Monoclinic CsRbSnBrCl3I2 from first principles

This crystal was modelled from Cs2SnBr4I2 (Immm; itself a constructed crystal) by replacing 75% of the Br by Cl in an ordered pattern, then replacing 50% of the Cs by Rb in an ordered pattern.

How was it computed?
Our DFT code relaxed the cell in HSE06, with our DFT code's soft PAW datasets, plane waves to 420 eV, Gaussian smearing of 0.02 eV, and energies, forces and stresses corrected to twice the k-points along each axis by r2SCAN's change. That geometry also served for G0W0@HSE06 (VASP).

Computing times, on virtual CPUs of a shared AMD EPYC server
Method | k-points | One run
HSE06 (our DFT code) | 3×3×3 | 98 s on 2 CPUs
r2SCAN (our DFT code) | 4×4×4 | 2.1 min on 1 CPU
LAK (VASP) | 4×4×4 | not given
TASK (VASP) | 4×4×4 | not given
DSH (VASP) | 2×2×2 | not given
G0W0@HSE06 (VASP) | 2×2×2 | not given
evGW0@r2SCAN (VASP) | 2×2×2 | not given
One run is the wall time to compute the 9-atom cell from scratch, at fixed geometry with those k-points, plus any analysis of its bands, orbitals and charges, which differs between methods. One run of DSH (VASP) leaves out the run for its permittivity. Semilocal runs correct the energies, forces and stresses of HSE06 (our DFT code) for a coarse k-mesh, and a single run's time leaves them out.

The G0W0@HSE06 gap is rough, as its basis and k-mesh aren't fully converged. Spin-orbit coupling is left out of the properties listed below, though the crystal holds I. The formation energy's elemental references include the Br2 molecule and the I2 molecule.

Where are the atoms?
The crystal is monoclinic (C2). Its primitive cell in POSCAR format:
CsRbSnBrCl3I2
1.0
-4.1185 4.0937 -5.4519
4.1359 -4.0761 -5.4519
-3.8672 -3.9072 5.4637
Br Cl Sn I Rb Cs
1 3 1 2 1 1
Direct
0.2245 0.2755 0.5
0.7844 0.7156 0.5
0.7373 0.2502 0.0546
0.2498 0.7627 0.9454
0.9969 0.5031 0.5
0.2226 0.7202 0.4303
0.7798 0.2774 0.5697
0.2751 0.2249 0
0.7296 0.7704 0

What does the calculation predict?
Method | Band gap (eV) | Formation energy (eV/atom) | Volume per atom (Å³)
HSE06 | 2.48 | −1.389 | 38.59
G0W0@HSE06 | 4.04 | n/a | n/a

In HSE06 the gap is direct. The self-consistent evGW0@r2SCAN in the program VASP gives a band gap of 4.13 eV. Local-orbital vdW-DF-C09 in the program SIESTA disagrees on the volume per atom, giving 33.76 Å³. PBEsol in our DFT code disagrees on the band gap, giving 1.23 eV.

What is known of its stability?
At 0 K, HSE06 finds no imaginary vibration at the zone centre, though PBEsol in our DFT code finds a vibration that is very soft or unstable.